Relaxed point defects in TaMoS2Se2Cs (Pmm2)

Each is one defect in a periodic cell, named by the atoms that it adds and removes. Nearby atoms may have rearranged, and its site needn't be the most stable one. Unless it was free, the lattice is the bulk crystal's, which may come from another functional.

One S vacancy (Cs12Mo12S23Se24Ta12), relaxed in r2SCAN+rVV10:
83
Lattice="6.6946 -8.9813 0 -6.6946 -8.9813 0 0 -17.9627 -17.4445" pbc="T T T"
Ta 3.347 -26.962 -17.423
Ta -0.019 -26.943 -17.391
Ta 0.019 -17.962 -17.391
Ta -3.347 -26.954 -17.346
Cs -0.221 -31.422 -17.078
Cs 0.221 -22.44 -17.078
S -3.347 -28.53 -15.558
S 3.347 -25.402 -15.57
S 0.005 -28.479 -15.488
S 3.347 -28.469 -15.519
S -0.081 -25.423 -15.503
S -0.005 -19.498 -15.488
S 0.081 -16.441 -15.503
Cs -3.347 -23.102 -14.985
Mo -1.725 -27.013 -14.653
Mo 1.725 -18.032 -14.653
Mo 1.667 -26.924 -14.629
Mo -1.667 -17.942 -14.629
Cs 3.347 -22.476 -13.926
Se -1.658 -28.642 -12.678
Se 1.688 -28.592 -12.689
Se -1.716 -25.31 -12.738
Se 1.653 -25.263 -12.669
Se 1.658 -19.661 -12.678
Se -1.688 -19.611 -12.689
Se -1.653 -16.282 -12.669
Se 1.716 -16.329 -12.738
Ta 3.347 -17.986 -11.66
Ta -0.005 -26.944 -11.626
Ta 0.005 -17.962 -11.626
Ta -3.347 -17.942 -11.642
Cs -0.191 -22.455 -11.329
Cs 0.191 -13.474 -11.329
S -3.347 -19.468 -9.756
S 3.347 -16.438 -9.781
S -0.003 -25.409 -9.718
S 0.001 -19.481 -9.704
S 3.347 -19.475 -9.746
S -3.347 -16.429 -9.749
S 0.003 -16.428 -9.718
S -0.001 -10.499 -9.704
Mo -5.022 -17.949 -8.821
Mo -1.672 -17.949 -8.821
Mo 1.676 -17.948 -8.827
Mo 5.018 -17.948 -8.827
Cs -3.347 -13.457 -8.251
Cs 3.347 -13.458 -8.224
Se -1.661 -19.604 -6.851
Se -5.024 -16.286 -6.854
Se -1.67 -16.286 -6.854
Se 1.664 -16.278 -6.865
Se 5.03 -16.278 -6.865
Se 1.661 -10.622 -6.851
Se 1.674 -19.595 -6.847
Se -1.674 -10.614 -6.847
Ta -3.347 -17.951 -5.813
Ta 0.004 -17.936 -5.775
Ta 3.347 -17.924 -5.812
Ta -0.004 -8.955 -5.775
Cs -0.009 -22.43 -5.466
Cs 0.009 -13.449 -5.466
S 0.031 -19.461 -3.864
S -3.347 -16.446 -3.916
S -0.008 -16.407 -3.857
S 3.347 -16.389 -3.929
S -0.031 -10.48 -3.864
S 3.347 -10.497 -3.929
S -3.347 -10.449 -3.914
S 0.008 -7.426 -3.857
Mo -1.667 -17.963 -2.987
Mo 1.688 -17.91 -2.975
Mo 1.667 -8.981 -2.987
Mo -1.688 -8.929 -2.975
Cs -3.347 -13.468 -2.459
Cs 3.347 -13.453 -2.389
Se -1.672 -16.318 -1.024
Se 1.652 -10.654 -1.021
Se 5.043 -10.654 -1.021
Se -4.987 -10.61 -1.032
Se -1.708 -10.61 -1.032
Se 1.672 -7.337 -1.024
Se 1.697 -16.267 -0.935
Se -1.697 -7.286 -0.935
